Relaxed structures from a DFT study of COS adsorbed on TiN(111), with a full layer of NH in the places of the next N

They can include metastable forms and reference structures, such as a clean host or a free molecule. Learned potentials proposed many of the starting structures, and made any amorphous part.

A slab (CH12N48O13STi48), relaxed in r2SCAN+rVV10 with the first 48 atoms held:
123
Lattice="10.3475 0 0 -5.1737 8.9612 0 0 0 27" pbc="T T F"
O 1.725 0 5
O 6.898 0 5
O -0.862 1.494 5
O 4.311 1.494 5
O 1.725 2.987 5
O 6.898 2.987 5
O -0.862 4.481 5
O 4.311 4.481 5
O -3.449 5.974 5
O 1.725 5.974 5
O -0.862 7.468 5
O 4.311 7.468 5
Ti 3.449 0 5.95
Ti 8.623 0 5.95
Ti 0.862 1.494 5.95
Ti 6.036 1.494 5.95
Ti -1.725 2.987 5.95
Ti 3.449 2.987 5.95
Ti 0.862 4.481 5.95
Ti 6.036 4.481 5.95
Ti -1.725 5.974 5.95
Ti 3.449 5.974 5.95
Ti -4.311 7.468 5.95
Ti 0.862 7.468 5.95
N 0 0 7.17
N 5.174 0 7.17
N 2.587 1.494 7.17
N 7.761 1.494 7.17
N 0 2.987 7.17
N 5.174 2.987 7.17
N -2.587 4.481 7.17
N 2.587 4.481 7.17
N 0 5.974 7.17
N 5.174 5.974 7.17
N -2.587 7.468 7.17
N 2.587 7.468 7.17
Ti 1.725 0 8.389
Ti 6.898 0 8.389
Ti -0.862 1.494 8.389
Ti 4.311 1.494 8.389
Ti 1.725 2.987 8.389
Ti 6.898 2.987 8.389
Ti -0.862 4.481 8.389
Ti 4.311 4.481 8.389
Ti -3.449 5.974 8.389
Ti 1.725 5.974 8.389
Ti -0.862 7.468 8.389
Ti 4.311 7.468 8.389
N 3.449 0 9.611
N 8.623 0 9.611
N 0.862 1.494 9.611
N 6.036 1.494 9.611
N -1.725 2.987 9.611
N 3.449 2.987 9.611
N 0.862 4.481 9.611
N 6.036 4.481 9.611
N -1.724 5.974 9.611
N 3.449 5.974 9.61
N -4.311 7.468 9.611
N 0.862 7.468 9.611
Ti 0.001 0 10.835
Ti 5.174 0 10.835
Ti 2.587 1.494 10.834
Ti 7.761 1.495 10.836
Ti 0.001 2.988 10.835
Ti 5.174 2.988 10.835
Ti -2.587 4.481 10.837
Ti 2.587 4.482 10.834
Ti 0.001 5.976 10.835
Ti 5.174 5.976 10.835
Ti -2.586 7.469 10.836
Ti 2.587 7.467 10.834
N 4.311 4.482 12.05
N 1.725 0 12.052
N 6.898 0 12.05
N -0.862 1.494 12.051
N 4.312 1.493 12.051
N 1.724 2.987 12.051
N 6.899 2.987 12.054
N -0.862 4.48 12.052
N -3.449 5.975 12.051
N 1.725 5.975 12.052
N -0.862 7.469 12.052
N 4.312 7.468 12.051
Ti 3.453 0.005 13.286
Ti 8.627 0.002 13.28
Ti 0.864 1.496 13.285
Ti 6.038 1.5 13.288
Ti -1.723 2.99 13.291
Ti 3.447 2.991 13.278
Ti 0.864 4.485 13.285
Ti 6.039 4.484 13.285
Ti -1.72 5.979 13.282
Ti 3.451 5.977 13.285
Ti -4.308 7.469 13.286
Ti 0.865 7.473 13.285
N 0 0 14.356
N 5.176 0.002 14.358
N 2.588 1.495 14.356
N 7.763 1.492 14.353
N 0.001 2.987 14.357
N 5.172 2.988 14.353
N -2.584 4.483 14.352
N 2.588 4.481 14.356
N 0.001 5.975 14.356
N 5.174 5.973 14.357
N -2.586 7.468 14.357
N 2.588 7.47 14.356
H 5.183 -0.001 15.373
H 7.754 1.438 15.365
H 2.581 1.487 15.37
H -0.002 2.978 15.372
H 5.11 2.999 15.364
H -2.591 4.5 15.366
H 2.58 4.473 15.37
H -0.004 5.969 15.37
H 5.161 5.957 15.372
H -2.585 7.46 15.371
H 2.58 7.466 15.37
H 5.162 8.952 15.37
O 6.714 1.741 17.517
C 6.531 2.881 17.623
S 6.283 4.411 17.774

A slab (CH12N48O13STi48), relaxed in r2SCAN+rVV10 with the first 48 atoms held:
123
Lattice="10.3475 0 0 -5.1737 8.9612 0 0 0 27" pbc="T T F"
O 1.725 0 5
O 6.898 0 5
O -0.862 1.494 5
O 4.311 1.494 5
O 1.725 2.987 5
O 6.898 2.987 5
O -0.862 4.481 5
O 4.311 4.481 5
O -3.449 5.974 5
O 1.725 5.974 5
O -0.862 7.468 5
O 4.311 7.468 5
Ti 3.449 0 5.95
Ti 8.623 0 5.95
Ti 0.862 1.494 5.95
Ti 6.036 1.494 5.95
Ti -1.725 2.987 5.95
Ti 3.449 2.987 5.95
Ti 0.862 4.481 5.95
Ti 6.036 4.481 5.95
Ti -1.725 5.974 5.95
Ti 3.449 5.974 5.95
Ti -4.311 7.468 5.95
Ti 0.862 7.468 5.95
N 0 0 7.17
N 5.174 0 7.17
N 2.587 1.494 7.17
N 7.761 1.494 7.17
N 0 2.987 7.17
N 5.174 2.987 7.17
N -2.587 4.481 7.17
N 2.587 4.481 7.17
N 0 5.974 7.17
N 5.174 5.974 7.17
N -2.587 7.468 7.17
N 2.587 7.468 7.17
Ti 1.725 0 8.389
Ti 6.898 0 8.389
Ti -0.862 1.494 8.389
Ti 4.311 1.494 8.389
Ti 1.725 2.987 8.389
Ti 6.898 2.987 8.389
Ti -0.862 4.481 8.389
Ti 4.311 4.481 8.389
Ti -3.449 5.974 8.389
Ti 1.725 5.974 8.389
Ti -0.862 7.468 8.389
Ti 4.311 7.468 8.389
N 3.449 0 9.611
N 8.623 0 9.611
N 0.863 1.494 9.611
N 6.036 1.494 9.611
N -1.724 2.987 9.611
N 3.449 2.987 9.611
N 0.863 4.481 9.611
N 6.036 4.481 9.61
N -1.724 5.974 9.611
N 3.449 5.975 9.611
N -4.311 7.468 9.611
N 0.862 7.468 9.611
Ti 0.001 0.001 10.837
Ti 5.175 0.001 10.835
Ti 2.587 1.494 10.836
Ti 7.761 1.494 10.835
Ti 0 2.989 10.835
Ti 5.175 2.988 10.834
Ti -2.586 4.481 10.834
Ti 2.588 4.482 10.835
Ti 0.001 5.975 10.834
Ti 5.174 5.974 10.835
Ti -2.586 7.469 10.836
Ti 2.587 7.468 10.835
N 1.725 0.001 12.054
N 6.898 0 12.052
N -0.862 1.494 12.052
N 4.312 1.493 12.051
N 1.724 2.987 12.051
N 6.899 2.987 12.051
N -0.862 4.48 12.051
N 4.312 4.481 12.051
N -3.449 5.974 12.05
N 1.725 5.975 12.052
N -0.862 7.469 12.051
N 4.311 7.468 12.051
Ti 3.45 0.003 13.288
Ti 8.623 0.005 13.281
Ti 0.866 1.497 13.29
Ti 6.036 1.498 13.285
Ti -1.722 2.99 13.285
Ti 3.452 2.993 13.28
Ti 0.866 4.484 13.285
Ti 6.039 4.485 13.284
Ti -1.721 5.975 13.279
Ti 3.452 5.98 13.286
Ti -4.309 7.472 13.285
Ti 0.863 7.472 13.286
N -0.001 0.002 14.354
N 5.173 0.001 14.358
N 2.588 1.497 14.352
N 7.761 1.494 14.356
N 0.001 2.988 14.357
N 5.174 2.988 14.356
N -2.586 4.483 14.356
N 2.588 4.482 14.355
N 0 5.975 14.356
N 5.175 5.975 14.356
N -2.585 7.467 14.353
N 2.588 7.47 14.357
H 2.614 1.506 15.366
H 7.752 1.483 15.37
H -0.005 2.982 15.372
H 5.164 2.975 15.37
H 2.584 4.466 15.37
H 7.756 4.471 15.37
H -0.007 5.963 15.37
H 5.176 5.961 15.37
H -2.583 7.405 15.365
H 2.58 7.464 15.371
H 5.137 8.936 15.367
H -0.014 8.96 15.373
O 2.632 0.583 17.561
C -3.324 8.693 17.64
S 5.972 7.548 17.752

A slab (CH12N48O13STi48), relaxed in r2SCAN+rVV10 with the first 48 atoms held:
123
Lattice="10.3475 0 0 -5.1737 8.9612 0 0 0 27" pbc="T T F"
O 1.725 0 5
O 6.898 0 5
O -0.862 1.494 5
O 4.311 1.494 5
O 1.725 2.987 5
O 6.898 2.987 5
O -0.862 4.481 5
O 4.311 4.481 5
O -3.449 5.974 5
O 1.725 5.974 5
O -0.862 7.468 5
O 4.311 7.468 5
Ti 3.449 0 5.95
Ti 8.623 0 5.95
Ti 0.862 1.494 5.95
Ti 6.036 1.494 5.95
Ti -1.725 2.987 5.95
Ti 3.449 2.987 5.95
Ti 0.862 4.481 5.95
Ti 6.036 4.481 5.95
Ti -1.725 5.974 5.95
Ti 3.449 5.974 5.95
Ti -4.311 7.468 5.95
Ti 0.862 7.468 5.95
N 0 0 7.17
N 5.174 0 7.17
N 2.587 1.494 7.17
N 7.761 1.494 7.17
N 0 2.987 7.17
N 5.174 2.987 7.17
N -2.587 4.481 7.17
N 2.587 4.481 7.17
N 0 5.974 7.17
N 5.174 5.974 7.17
N -2.587 7.468 7.17
N 2.587 7.468 7.17
Ti 1.725 0 8.389
Ti 6.898 0 8.389
Ti -0.862 1.494 8.389
Ti 4.311 1.494 8.389
Ti 1.725 2.987 8.389
Ti 6.898 2.987 8.389
Ti -0.862 4.481 8.389
Ti 4.311 4.481 8.389
Ti -3.449 5.974 8.389
Ti 1.725 5.974 8.389
Ti -0.862 7.468 8.389
Ti 4.311 7.468 8.389
N 3.449 0 9.611
N 8.623 0 9.611
N 0.862 1.494 9.61
N 6.036 1.494 9.611
N -1.725 2.987 9.611
N 3.449 2.987 9.611
N 0.862 4.481 9.611
N 6.036 4.481 9.611
N -1.724 5.974 9.611
N 3.449 5.974 9.611
N -4.311 7.468 9.61
N 0.863 7.468 9.611
Ti 0.001 0 10.834
Ti 5.174 0 10.835
Ti 2.586 1.495 10.834
Ti 7.761 1.495 10.837
Ti 0.001 2.988 10.835
Ti 5.174 2.988 10.835
Ti -2.587 4.481 10.836
Ti 2.587 4.482 10.834
Ti 0 5.976 10.835
Ti 5.173 5.976 10.834
Ti -2.586 7.469 10.834
Ti 2.587 7.468 10.835
N 1.724 0 12.051
N 6.898 0 12.051
N -0.862 1.494 12.051
N 4.311 1.494 12.05
N 1.724 2.987 12.051
N 6.899 2.987 12.054
N -0.862 4.481 12.052
N 4.311 4.482 12.051
N -3.45 5.975 12.05
N 1.725 5.975 12.052
N -0.862 7.468 12.051
N 4.312 7.467 12.051
Ti 3.451 0.004 13.283
Ti 8.627 0.002 13.28
Ti 0.864 1.496 13.285
Ti 6.039 1.499 13.287
Ti -1.723 2.993 13.29
Ti 3.448 2.99 13.278
Ti 0.864 4.485 13.284
Ti 6.039 4.483 13.285
Ti -1.721 5.98 13.282
Ti 3.452 5.976 13.286
Ti -4.309 7.469 13.285
Ti 0.866 7.474 13.287
N 0 0 14.356
N 5.174 0.002 14.355
N 2.588 1.495 14.356
N 7.763 1.494 14.352
N 0.001 2.988 14.357
N 5.172 2.988 14.354
N -2.584 4.484 14.352
N 2.588 4.48 14.356
N 0.001 5.976 14.356
N 5.175 5.973 14.358
N -2.586 7.468 14.356
N 2.588 7.47 14.357
H 5.16 0.006 15.37
H 7.768 1.443 15.364
H 2.582 1.484 15.37
H -0.003 2.981 15.372
H 5.111 2.983 15.366
H 2.58 4.47 15.37
H 7.745 4.5 15.366
H -0.011 5.963 15.37
H 5.181 5.957 15.373
H -2.593 7.455 15.37
H 2.59 7.459 15.371
H 5.169 8.948 15.37
O 6.804 3.889 17.506
C 6.585 2.757 17.617
S 6.288 1.236 17.777

A slab (CH12N48O13STi48), relaxed in r2SCAN+rVV10 with the first 48 atoms held:
123
Lattice="10.3475 0 0 -5.1737 8.9612 0 0 0 27" pbc="T T F"
O 1.725 0 5
O 6.898 0 5
O -0.862 1.494 5
O 4.311 1.494 5
O 1.725 2.987 5
O 6.898 2.987 5
O -0.862 4.481 5
O 4.311 4.481 5
O -3.449 5.974 5
O 1.725 5.974 5
O -0.862 7.468 5
O 4.311 7.468 5
Ti 3.449 0 5.95
Ti 8.623 0 5.95
Ti 0.862 1.494 5.95
Ti 6.036 1.494 5.95
Ti -1.725 2.987 5.95
Ti 3.449 2.987 5.95
Ti 0.862 4.481 5.95
Ti 6.036 4.481 5.95
Ti -1.725 5.974 5.95
Ti 3.449 5.974 5.95
Ti -4.311 7.468 5.95
Ti 0.862 7.468 5.95
N 0 0 7.17
N 5.174 0 7.17
N 2.587 1.494 7.17
N 7.761 1.494 7.17
N 0 2.987 7.17
N 5.174 2.987 7.17
N -2.587 4.481 7.17
N 2.587 4.481 7.17
N 0 5.974 7.17
N 5.174 5.974 7.17
N -2.587 7.468 7.17
N 2.587 7.468 7.17
Ti 1.725 0 8.389
Ti 6.898 0 8.389
Ti -0.862 1.494 8.389
Ti 4.311 1.494 8.389
Ti 1.725 2.987 8.389
Ti 6.898 2.987 8.389
Ti -0.862 4.481 8.389
Ti 4.311 4.481 8.389
Ti -3.449 5.974 8.389
Ti 1.725 5.974 8.389
Ti -0.862 7.468 8.389
Ti 4.311 7.468 8.389
N 3.449 0 9.611
N 8.623 0 9.61
N 0.863 1.494 9.611
N 6.036 1.494 9.611
N -1.724 2.987 9.611
N 3.449 2.987 9.611
N 0.862 4.48 9.611
N 6.036 4.481 9.61
N -1.724 5.974 9.611
N 3.449 5.974 9.61
N -4.311 7.468 9.611
N 0.862 7.468 9.611
Ti -0.001 0.002 10.835
Ti 5.174 0.001 10.836
Ti 2.587 1.494 10.836
Ti 7.762 1.494 10.834
Ti 0.001 2.988 10.836
Ti 5.175 2.988 10.835
Ti -2.587 4.481 10.835
Ti 2.587 4.482 10.835
Ti 0 5.975 10.835
Ti 5.173 5.974 10.833
Ti -2.586 7.469 10.836
Ti 2.589 7.469 10.834
N 6.899 0.001 12.05
N -3.449 5.973 12.05
N 1.726 0.001 12.052
N -0.862 1.493 12.052
N 4.311 1.493 12.053
N 1.724 2.987 12.052
N 6.898 2.988 12.051
N -0.862 4.481 12.052
N 4.312 4.481 12.052
N 1.725 5.974 12.051
N -0.863 7.468 12.053
N 4.31 7.468 12.05
Ti 3.453 0.002 13.295
Ti 8.622 0.003 13.286
Ti 0.864 1.495 13.288
Ti 6.038 1.5 13.282
Ti -1.723 2.99 13.283
Ti 3.452 2.991 13.283
Ti 0.865 4.482 13.287
Ti 6.038 4.487 13.286
Ti -1.72 5.976 13.286
Ti 3.45 5.978 13.285
Ti -4.313 7.471 13.275
Ti 0.865 7.469 13.279
N 5.176 0.002 14.354
N 2.587 1.495 14.355
N 7.759 1.494 14.357
N 0 2.987 14.357
N 5.174 2.989 14.355
N -2.587 4.482 14.357
N 2.587 4.481 14.357
N 0.002 5.973 14.354
N 5.175 5.977 14.356
N -2.587 7.465 14.351
N 2.585 7.469 14.357
N -5.173 8.96 14.356
H 2.589 1.488 15.37
H 7.756 1.486 15.371
H -0.008 2.984 15.371
H 5.167 2.978 15.37
H 2.582 4.474 15.371
H 7.758 4.468 15.371
H 0.003 5.984 15.368
H 5.164 5.971 15.37
H -2.669 7.434 15.36
H 2.567 7.456 15.371
H 0.056 8.945 15.366
H 5.162 8.938 15.37
O -0.457 7.577 17.47
C -1.452 8.157 17.596
S -2.79 8.935 17.774

A slab (CH12N48O13STi48), relaxed in rev-vdW-DF2 with the first 48 atoms held:
123
Lattice="10.362 0 0 -5.181 8.9737 0 0 0 27.0378" pbc="T T F"
O 1.727 0 5.007
O 6.908 0 5.007
O -0.863 1.496 5.007
O 4.317 1.496 5.007
O 1.727 2.991 5.007
O 6.908 2.991 5.007
O -0.863 4.487 5.007
O 4.317 4.487 5.007
O -3.454 5.982 5.007
O 1.727 5.982 5.007
O -0.863 7.479 5.007
O 4.317 7.479 5.007
Ti 3.454 0 5.958
Ti 8.635 0 5.958
Ti 0.863 1.496 5.958
Ti 6.045 1.496 5.958
Ti -1.727 2.991 5.958
Ti 3.454 2.991 5.958
Ti 0.863 4.487 5.958
Ti 6.045 4.487 5.958
Ti -1.727 5.982 5.958
Ti 3.454 5.982 5.958
Ti -4.317 7.479 5.958
Ti 0.863 7.479 5.958
N 0 0 7.18
N 5.181 0 7.18
N 2.591 1.496 7.18
N 7.772 1.496 7.18
N 0 2.991 7.18
N 5.181 2.991 7.18
N -2.591 4.487 7.18
N 2.591 4.487 7.18
N 0 5.982 7.18
N 5.181 5.982 7.18
N -2.591 7.479 7.18
N 2.591 7.479 7.18
Ti 1.727 0 8.401
Ti 6.908 0 8.401
Ti -0.863 1.496 8.401
Ti 4.317 1.496 8.401
Ti 1.727 2.991 8.401
Ti 6.908 2.991 8.401
Ti -0.863 4.487 8.401
Ti 4.317 4.487 8.401
Ti -3.454 5.982 8.401
Ti 1.727 5.982 8.401
Ti -0.863 7.479 8.401
Ti 4.317 7.479 8.401
N 3.454 0.001 9.624
N 8.635 0.001 9.624
N 0.864 1.496 9.624
N 6.045 1.496 9.624
N -1.727 2.992 9.624
N 3.454 2.992 9.624
N 0.864 4.487 9.624
N 6.045 4.487 9.624
N -1.727 5.983 9.624
N 3.454 5.983 9.623
N -4.317 7.479 9.623
N 0.864 7.479 9.623
Ti 0.001 0.001 10.85
Ti 2.591 7.479 10.85
Ti 5.181 0.001 10.851
Ti 2.591 1.497 10.85
Ti 7.772 1.498 10.852
Ti 0.001 2.993 10.851
Ti 5.182 2.993 10.852
Ti -2.59 4.488 10.852
Ti 2.591 4.489 10.85
Ti 0.001 5.985 10.85
Ti 5.181 5.985 10.85
Ti -2.59 7.48 10.851
N 1.728 0.001 12.068
N 6.908 0.001 12.067
N -0.863 1.497 12.067
N 4.318 1.496 12.068
N 1.727 2.992 12.067
N 6.909 2.992 12.07
N -0.863 4.487 12.068
N 4.317 4.488 12.066
N -3.454 5.984 12.067
N 1.727 5.983 12.068
N -0.863 7.48 12.067
N 4.318 7.479 12.067
Ti 3.457 0.004 13.3
Ti 8.638 0.001 13.295
Ti 0.864 1.497 13.3
Ti 6.047 1.5 13.304
Ti -1.726 2.994 13.305
Ti 3.453 2.994 13.296
Ti 0.864 4.49 13.3
Ti 6.046 4.49 13.299
Ti -1.723 5.988 13.296
Ti 3.455 5.984 13.3
Ti -4.314 7.48 13.301
Ti 0.867 7.482 13.3
N 0 0 14.381
N 5.183 0.001 14.384
N 2.591 1.497 14.382
N 7.773 1.494 14.379
N 0 2.991 14.384
N 5.18 2.992 14.379
N -2.589 4.489 14.378
N 2.592 4.487 14.382
N 0 5.984 14.382
N 5.182 5.982 14.382
N -2.589 7.478 14.382
N 2.592 7.479 14.381
H 7.781 1.449 15.401
H 2.585 1.491 15.405
H -0.002 2.981 15.407
H 5.139 3.005 15.401
H -2.595 4.517 15.401
H 2.584 4.48 15.406
H -0.004 5.979 15.405
H 5.172 5.974 15.406
H -2.59 7.474 15.406
H 2.587 7.478 15.405
H 0.003 8.966 15.408
H 5.17 8.969 15.405
O 7.268 1.914 17.725
C 6.805 2.985 17.776
S 6.184 4.422 17.84

A slab (CH12N48O13STi48), relaxed in vdW-DF2 with the first 48 atoms held:
123
Lattice="10.6041 0 0 -5.3021 9.1834 0 0 0 27.6696" pbc="T T F"
O 1.768 0 5.124
O 7.069 0 5.124
O -0.883 1.531 5.124
O 4.418 1.531 5.124
O 1.768 3.061 5.124
O 7.069 3.061 5.124
O -0.883 4.592 5.124
O 4.418 4.592 5.124
O -3.535 6.122 5.124
O 1.768 6.122 5.124
O -0.883 7.653 5.124
O 4.418 7.653 5.124
Ti 3.534 0 6.098
Ti 8.837 0 6.098
Ti 0.883 1.531 6.098
Ti 6.186 1.531 6.098
Ti -1.768 3.061 6.098
Ti 3.534 3.061 6.098
Ti 0.883 4.592 6.098
Ti 6.186 4.592 6.098
Ti -1.768 6.122 6.098
Ti 3.534 6.122 6.098
Ti -4.418 7.653 6.098
Ti 0.883 7.653 6.098
N 0 0 7.348
N 5.302 0 7.348
N 2.651 1.531 7.348
N 7.953 1.531 7.348
N 0 3.061 7.348
N 5.302 3.061 7.348
N -2.651 4.592 7.348
N 2.651 4.592 7.348
N 0 6.122 7.348
N 5.302 6.122 7.348
N -2.651 7.653 7.348
N 2.651 7.653 7.348
Ti 1.768 0 8.597
Ti 7.069 0 8.597
Ti -0.883 1.531 8.597
Ti 4.418 1.531 8.597
Ti 1.768 3.061 8.597
Ti 7.069 3.061 8.597
Ti -0.883 4.592 8.597
Ti 4.418 4.592 8.597
Ti -3.535 6.122 8.597
Ti 1.768 6.122 8.597
Ti -0.883 7.653 8.597
Ti 4.418 7.653 8.597
N 3.535 0.001 9.848
N 8.837 0.001 9.848
N 0.884 1.531 9.848
N 6.186 1.531 9.848
N -1.767 3.062 9.848
N 3.535 3.062 9.847
N 0.884 4.592 9.848
N 6.186 4.592 9.848
N -1.767 6.123 9.848
N 3.535 6.123 9.847
N -4.418 7.653 9.847
N 0.884 7.654 9.847
Ti 0.001 0.001 11.102
Ti 5.302 0.001 11.103
Ti 2.651 1.532 11.102
Ti 7.954 1.533 11.104
Ti 0.001 3.063 11.104
Ti 5.303 3.062 11.103
Ti -2.65 4.593 11.104
Ti 2.652 4.593 11.102
Ti 0.001 6.125 11.102
Ti 5.302 6.125 11.103
Ti -2.651 7.655 11.103
Ti 2.652 7.653 11.102
N 1.768 0 12.347
N 7.069 0 12.345
N -0.883 1.531 12.346
N 4.418 1.53 12.346
N 1.767 3.061 12.346
N 7.07 3.061 12.348
N -0.883 4.591 12.346
N 4.418 4.593 12.345
N -3.535 6.123 12.346
N 1.768 6.123 12.346
N -0.883 7.654 12.346
N 4.419 7.653 12.346
Ti 3.538 0.004 13.616
Ti 8.84 0.001 13.61
Ti 0.885 1.532 13.615
Ti 6.188 1.535 13.617
Ti -1.766 3.063 13.622
Ti 3.533 3.064 13.61
Ti 0.884 4.595 13.615
Ti 6.188 4.594 13.613
Ti -1.763 6.127 13.611
Ti 3.536 6.125 13.615
Ti -4.415 7.654 13.617
Ti 0.887 7.658 13.616
N 0 -0.001 14.695
N 5.304 0.002 14.697
N 2.651 1.532 14.695
N 7.955 1.529 14.692
N 0 3.061 14.696
N 5.3 3.061 14.691
N -2.649 4.593 14.691
N 2.652 4.591 14.695
N 0 6.123 14.694
N 5.303 6.121 14.696
N -2.65 7.652 14.696
N 2.652 7.654 14.694
H 5.31 0 15.716
H 2.648 1.528 15.714
H 7.95 1.49 15.71
H 0.002 3.055 15.716
H 5.262 3.068 15.709
H -2.651 4.619 15.709
H 2.647 4.587 15.714
H -0.002 6.121 15.714
H 5.295 6.11 15.715
H -2.647 7.65 15.715
H 2.649 7.655 15.714
H 5.293 9.18 15.714
O 7.119 1.901 17.998
C 6.83 3.03 18.1
S 6.442 4.549 18.235

A slab (CH12N48O13STi48), relaxed in rev-vdW-DF2 with the first 48 atoms held:
123
Lattice="10.362 0 0 -5.181 8.9737 0 0 0 27.0378" pbc="T T F"
O 1.727 0 5.007
O 6.908 0 5.007
O -0.863 1.496 5.007
O 4.317 1.496 5.007
O 1.727 2.991 5.007
O 6.908 2.991 5.007
O -0.863 4.487 5.007
O 4.317 4.487 5.007
O -3.454 5.982 5.007
O 1.727 5.982 5.007
O -0.863 7.479 5.007
O 4.317 7.479 5.007
Ti 3.454 0 5.958
Ti 8.635 0 5.958
Ti 0.863 1.496 5.958
Ti 6.045 1.496 5.958
Ti -1.727 2.991 5.958
Ti 3.454 2.991 5.958
Ti 0.863 4.487 5.958
Ti 6.045 4.487 5.958
Ti -1.727 5.982 5.958
Ti 3.454 5.982 5.958
Ti -4.317 7.479 5.958
Ti 0.863 7.479 5.958
N 0 0 7.18
N 5.181 0 7.18
N 2.591 1.496 7.18
N 7.772 1.496 7.18
N 0 2.991 7.18
N 5.181 2.991 7.18
N -2.591 4.487 7.18
N 2.591 4.487 7.18
N 0 5.982 7.18
N 5.181 5.982 7.18
N -2.591 7.479 7.18
N 2.591 7.479 7.18
Ti 1.727 0 8.401
Ti 6.908 0 8.401
Ti -0.863 1.496 8.401
Ti 4.317 1.496 8.401
Ti 1.727 2.991 8.401
Ti 6.908 2.991 8.401
Ti -0.863 4.487 8.401
Ti 4.317 4.487 8.401
Ti -3.454 5.982 8.401
Ti 1.727 5.982 8.401
Ti -0.863 7.479 8.401
Ti 4.317 7.479 8.401
N 3.462 0 9.623
N 8.634 0 9.622
N 0.863 1.498 9.622
N 6.046 1.498 9.623
N -1.73 3.001 9.624
N 3.456 2.992 9.625
N 0.863 4.487 9.628
N 6.044 4.489 9.628
N -1.726 5.983 9.625
N 3.451 5.974 9.624
N -4.318 7.477 9.622
N 0.865 7.476 9.624
Ti 0.003 0.003 10.83
Ti 5.198 0.002 10.85
Ti 2.588 1.494 10.843
Ti 7.776 1.506 10.846
Ti -0.005 2.985 10.848
Ti 5.182 2.992 10.85
Ti -2.592 7.481 10.843
Ti 2.597 7.469 10.847
Ti -2.592 4.501 10.867
Ti 2.589 4.477 10.867
Ti 0.002 5.984 10.85
Ti 5.174 5.993 10.85
N 1.718 0.001 12.054
N 6.913 0.001 12.06
N -0.857 1.494 12.062
N 4.32 1.499 12.064
N 1.724 2.983 12.074
N 6.909 2.992 12.076
N -0.866 4.489 12.077
N 4.314 4.486 12.078
N -3.457 5.991 12.074
N 1.728 5.982 12.077
N -0.861 7.476 12.065
N 4.324 7.482 12.064
Ti 8.591 0.001 13.223
Ti 3.466 0.003 13.274
Ti 0.897 1.544 13.266
Ti 6.06 1.504 13.324
Ti 3.452 2.98 13.334
Ti 8.628 2.992 13.324
Ti 0.853 4.492 13.307
Ti 6.034 4.489 13.306
Ti -1.732 6.002 13.337
Ti 3.447 5.986 13.327
Ti -4.287 7.436 13.262
Ti 0.876 7.476 13.321
N -2.594 7.49 14.348
N 5.187 0 14.374
N 2.586 1.483 14.351
N 7.773 1.492 14.351
N -0.002 2.97 14.383
N 5.178 2.992 14.389
N -2.594 4.491 14.384
N 2.587 4.483 14.386
N -0.003 5.982 14.39
N 5.18 6.003 14.383
N 2.594 7.483 14.354
O 0.008 0 14.527
H 7.971 1.212 15.333
H 2.773 7.745 15.341
H 2.426 1.265 15.362
H 0.038 2.911 15.406
H 5.187 2.966 15.413
H 2.577 4.474 15.41
H 7.76 4.479 15.409
H 0.001 5.997 15.414
H 5.229 6.053 15.407
H -2.765 7.709 15.36
H -0.051 8.969 15.397
C 10.292 0.003 15.944
N 9.09 0.025 16.427
S -3.792 8.953 16.866
H 9.142 0.029 17.45
